Relaxed structures from a DFT study of an O vacancy holding one H in amorphous In-Ga-Zn oxide (In:Ga:Zn = 3:1:2)

They can include metastable forms and reference structures, such as a clean host or a free molecule. Learned potentials proposed many of the starting structures, and made any amorphous part.

A periodic cell (Ga12HIn36O95Zn24, charge +1), relaxed in HSE06:
168
Lattice="13.0138 0 0 0 13.0138 0 0 0 13.0138" pbc="T T T"
O 12.222 2.745 0.041
O 2.175 0.767 0.069
Zn 7.324 7.449 0.231
O 3.394 3.191 0.309
In 8.671 4.306 0.309
O 10.753 0.002 0.433
In 5.4 4.218 0.421
O 4.676 12.899 0.526
O 7.578 12.939 0.514
O 2.061 8.139 0.58
Zn 10.199 9.114 0.626
O 4.837 9.676 0.571
In 1.357 10.041 0.863
In 1.143 6.413 1.249
Zn 12.173 11.951 1.217
O 6.962 3.063 1.284
O 12.533 5.055 1.332
O 9.293 10.664 1.323
Ga 9.223 12.512 1.294
Zn 10.877 6.067 1.434
Zn 2.855 12.891 1.627
Ga 12.395 3.246 1.807
O 4.575 7.34 1.92
Zn 6.13 12.751 1.884
O 7.43 8.025 2.047
O 9.269 5.173 2.105
O 10.57 7.846 2.134
O 12.615 10.206 2.116
Zn 7.776 9.936 2.19
O 2.638 11.059 2.218
In 2.763 3.228 2.252
O 2.422 5.315 2.53
O 4.809 4.335 2.574
In 4.62 9.36 2.573
O 0.855 2.7 2.678
O 6.208 10.957 2.748
O 10.915 2.783 2.765
O 12.677 12.957 2.825
O 3.201 1.252 2.948
O 9.244 0.186 3.021
Ga 4.167 6.04 3.109
O 0.39 7.099 3.072
In 6.251 3.023 3.301
In 8.953 7.601 3.413
In 12.129 8.631 3.402
O 6.159 0.867 3.476
In 11.072 0.944 3.709
H 6.374 7.203 3.69
Zn 1.124 1.137 3.849
In 9.699 4.121 3.841
Zn 12.851 11.466 4.12
O 8.222 9.479 4.179
O 7.995 3.05 4.308
In 2.773 10.652 4.331
O 5.917 6.725 4.405
In 1.377 6 4.462
O 0.678 9.685 4.551
In 4.325 0.781 4.676
In 8.048 0.888 4.655
O 8.837 5.979 4.677
O 3.37 6.606 4.679
In 6.468 10.683 4.812
O 10.664 8.298 4.907
O 1.563 12.246 4.878
O 4.892 2.802 5.093
O 11.335 4.774 5.056
O 11.155 11.746 5.138
O 12.586 1.48 5.173
O 1.356 4.185 5.329
O 4.584 11.758 5.3
In 9.695 10.308 5.407
O 9.849 1.536 5.611
O 2.512 1.555 5.57
O 8.014 11.832 5.554
Zn 7.176 5.877 5.674
Zn 3.058 3.424 5.757
In 4.449 7.986 5.795
In 12.562 3.391 6.057
In 10.3 6.333 6.146
O 0.948 7.217 6.165
Ga 1.034 9.045 6.217
O 2.894 9.555 6.244
O 6.909 1.119 6.428
O 6.114 9.299 6.375
Ga 1.638 0.228 6.479
In 11.219 0.287 6.664
In 5.792 2.699 7.046
O 6.591 4.598 6.979
O 8.07 6.88 7.176
Zn 9.603 2.636 7.31
O 9.264 9.504 7.279
O 3.686 4.152 7.419
O 9.838 4.611 7.405
Ga 7.601 8.633 7.424
In 4.202 11.137 7.429
O 0.093 12.823 7.389
O 12.869 9.522 7.527
In 7.631 12.54 7.524
O 11.595 2.192 7.735
Ga 0.294 6.53 7.712
O 11.504 6.942 7.749
O 4.574 7.221 7.693
O 2.941 12.735 7.662
O 0.054 4.682 7.813
O 9.62 12.619 7.902
Zn 5.029 5.424 7.965
Zn 10.987 8.838 8.118
O 5.91 11.902 8.401
O 1.416 2.22 8.526
In 8.012 5.035 8.581
In 0.25 11.223 8.601
In 2.025 4.242 8.656
O 4.968 1.914 8.763
O 8.266 2.842 8.753
Zn 3.241 7.739 8.932
Zn 3.045 1.226 8.978
In 11.157 4.919 9.048
O 1.692 6.521 8.961
O 3.787 9.8 8.992
O 7.146 8.943 9.197
Ga 12.731 1.997 9.254
O 6.064 4.97 9.639
Zn 5.45 0.215 9.845
O 11.658 11.171 9.808
Zn 10.055 12.21 9.756
O 1.763 11.451 9.87
O 9.39 5.7 9.95
O 10.536 8.681 9.994
Zn 5.022 3.291 10.165
O 10.122 1.038 10.337
Ga 8.541 1.954 10.325
O 11.992 3.397 10.262
O 3.136 3.833 10.308
In 5.429 9.342 10.275
O 12.173 6.113 10.525
O 0.859 8.925 10.546
In 8.648 9.293 10.545
Ga 2.462 9.872 10.569
O 7.17 0.728 10.651
O 12.936 0.79 10.659
O 3.627 0.577 10.772
Zn 0.873 7.027 10.814
O 3.518 8.281 10.878
O 8.9 11.222 10.957
Zn 6.001 6.068 11.172
In 10.402 6.992 11.319
In 12.121 9.83 11.257
O 5.686 11.18 11.277
In 1.486 12.666 11.518
O 6.052 7.919 11.729
Zn 7.415 12.095 11.695
In 11.313 1.318 11.941
O 5.421 2.526 11.98
O 8.707 2.678 12.047
Zn 2.793 4.598 11.979
In 12.341 4.559 12.035
O 1.202 5.645 12.247
O 2.767 10.828 12.201
O 8.886 8.192 12.295
Ga 3.826 1.483 12.418
O 4.349 5.72 12.388
O 10.426 5.351 12.638
O 11.649 8.382 12.593
O 0.131 11.27 12.614
Zn 7.1 1.724 12.742
Ga 4.507 11.237 12.695
O 7.054 5.502 12.801
In 4.09 7.774 12.881
